Relaxed structures: Pnma Sb2Se3(101) on R-3m KYS2(10-14)

1 cell of Sb2Se3(101) on 2 of KYS2(10-14), with [010] along [1-210]; the film is strained by +3.3% and +0.9% in the plane and −0.5% along its normal. The learned potential PET-MAD placed the film on the substrate, for up to three pairs of terminations. DFT then relaxed up to 6 Å on each side of the interface, with the rest of the substrate held and the rest of the film rigid, and the same atoms of each slab alone.

The interface (14 K, 28 S, 24 Sb, 36 Se and 14 Y atoms), relaxed in r2SCAN+rVV10:
116
Lattice="4.0265 0 0 0 17.263 0 0 0 60.48" pbc="T T F"
K 0.005 5.948 7.632
S 2.016 8.435 7.627
K 0.005 14.58 7.632
S 2.016 17.067 7.627
Y 0 1.541 8.01
S 2.015 3.459 7.978
Y 0 10.172 8.01
S 2.015 12.09 7.978
S 0.001 1.663 10.655
Y 2.013 3.578 10.727
K 2.015 7.832 10.727
S 0.001 10.295 10.655
Y 2.013 12.21 10.727
K 2.015 16.463 10.727
S 4.026 5.428 10.906
S 4.026 14.059 10.906
S 2.013 3.556 13.503
S 2.013 12.188 13.503
K 0 1.118 13.682
Y 0 5.434 13.682
K 0 9.75 13.682
Y 0 14.065 13.682
S 2.013 7.311 13.861
S 2.013 15.943 13.861
S 0 5.435 16.441
S 0 14.066 16.441
K 2.013 2.996 16.62
Y 2.013 7.312 16.62
K 2.013 11.628 16.62
Y 2.013 15.944 16.62
S 0 0.558 16.799
S 0 9.19 16.799
S 2.013 7.313 19.379
S 2.013 15.944 19.379
Y 0 0.559 19.558
K 0 4.875 19.558
Y 0 9.191 19.558
K 0 13.506 19.558
S 2.013 2.437 19.737
S 2.013 11.068 19.737
S 0.025 0.516 22.345
S 4.001 9.213 22.314
K 2.032 6.746 22.447
Y 2.053 2.4 22.51
Y 1.976 11.058 22.494
S 0.051 4.278 22.567
K 1.998 15.416 22.568
S 3.976 12.978 22.715
S 2.11 2.474 25.23
S 1.915 11.065 25.238
Y 0.105 4.418 25.255
S 2.13 6.177 25.443
Y 3.906 12.857 25.415
K 0.085 8.585 25.486
K 0.029 0.144 25.73
S 1.873 14.728 25.955
Se 0.721 4.071 28.185
Se 2.844 8.033 28.398
Se 3.614 12.393 28.388
Sb 1.627 14.175 28.682
Sb 2.818 5.422 29.374
Se 3.336 16.555 29.932
Sb 0.716 9.064 30.063
Sb 1.298 1.335 30.736
Se 0.842 6.777 31.283
Se 3.243 3.176 31.534
Se 1.374 13.604 31.497
Se 2.903 9.856 32.185
Sb 3.391 15.345 32.263
Se 1.284 0.31 33.075
Sb 2.963 7.511 33.257
Sb 2.968 2.843 34.18
Se 0.956 4.626 34.323
Sb 0.952 10.835 34.712
Se 0.953 8.177 35.1
Se 0.951 14.169 35.274
Se 2.966 11.015 36.481
Se 2.968 17.02 36.681
Sb 2.966 14.358 37.042
Se 2.962 3.338 37.441
Sb 0.953 5.113 37.585
Sb 0.952 0.449 38.512
Se 2.962 7.556 38.521
Sb 0.952 9.697 39.127
Se 0.951 15.286 39.432
Se 2.971 11.538 39.852
Se 0.952 4.779 40.221
Se 2.968 1.04 40.631
Sb 2.967 6.626 40.937
Se 0.952 8.773 41.542
Sb 2.963 15.881 41.564
Sb 2.968 11.214 42.487
Se 0.956 12.997 42.63
Sb 0.952 1.942 43.019
Se 0.953 16.547 43.407
Se 0.951 5.277 43.581
Se 2.966 2.122 44.788
Se 2.968 8.127 44.987
Sb 2.966 5.466 45.349
Se 2.962 11.708 45.748
Sb 0.953 13.483 45.892
Sb 0.952 8.819 46.819
Se 2.962 15.927 46.828
Sb 0.94 0.79 47.437
Se 0.955 6.384 47.708
Se 2.965 2.681 48.135
Se 0.95 13.162 48.553
Se 2.972 9.39 48.846
Sb 2.957 14.996 49.236
Se 0.951 17.121 49.832
Sb 2.966 7.023 49.882
Sb 2.962 2.438 50.734
Se 0.951 4.139 51.114
Sb 0.958 10.43 51.218
Se 0.957 7.808 51.68
Se 2.971 10.97 52.851

The strained slab of Pnma Sb2Se3(101) alone (24 Sb and 36 Se atoms), relaxed in r2SCAN+rVV10:
60
Lattice="4.0265 0 0 0 17.263 0 0 0 40.32" pbc="T T F"
Se 0.934 5.321 7.312
Se 2.946 8.438 8.498
Sb 2.947 5.826 8.956
Se 2.949 12.125 9.081
Sb 0.935 13.83 9.437
Sb 0.932 9.233 10.289
Se 2.948 16.404 10.355
Sb 0.932 1.257 10.955
Se 0.932 6.88 11.343
Se 2.948 3.104 11.644
Se 0.936 13.573 12.027
Se 2.946 9.892 12.452
Sb 2.945 15.459 12.754
Se 0.935 0.304 13.351
Sb 2.942 7.475 13.376
Sb 2.947 2.807 14.299
Se 0.934 4.59 14.442
Sb 0.931 10.799 14.831
Se 0.932 8.141 15.219
Se 0.93 14.133 15.393
Se 2.945 10.979 16.6
Se 2.946 16.984 16.799
Sb 2.945 14.323 17.161
Se 2.941 3.302 17.56
Sb 0.932 5.077 17.703
Sb 0.931 0.413 18.631
Se 2.94 7.521 18.64
Sb 0.931 9.661 19.246
Se 0.93 15.25 19.551
Se 2.949 11.502 19.971
Se 0.931 4.744 20.34
Se 2.946 1.004 20.749
Sb 2.946 6.59 21.056
Se 0.93 8.737 21.661
Sb 2.942 15.845 21.683
Sb 2.947 11.178 22.606
Se 0.934 12.961 22.748
Sb 0.931 1.907 23.138
Se 0.932 16.511 23.526
Se 0.93 5.241 23.7
Se 2.945 2.087 24.907
Se 2.946 8.091 25.106
Sb 2.945 5.43 25.468
Se 2.941 11.672 25.867
Sb 0.932 13.447 26.011
Sb 0.931 8.784 26.938
Se 2.94 15.891 26.947
Sb 0.918 0.755 27.556
Se 0.933 6.349 27.827
Se 2.943 2.645 28.254
Se 0.929 13.126 28.672
Se 2.951 9.354 28.965
Sb 2.936 14.96 29.355
Sb 2.945 6.987 30.001
Se 0.929 17.085 29.951
Sb 2.941 2.402 30.853
Se 0.929 4.103 31.233
Sb 0.937 10.395 31.337
Se 0.935 7.772 31.799
Se 2.95 10.934 32.97
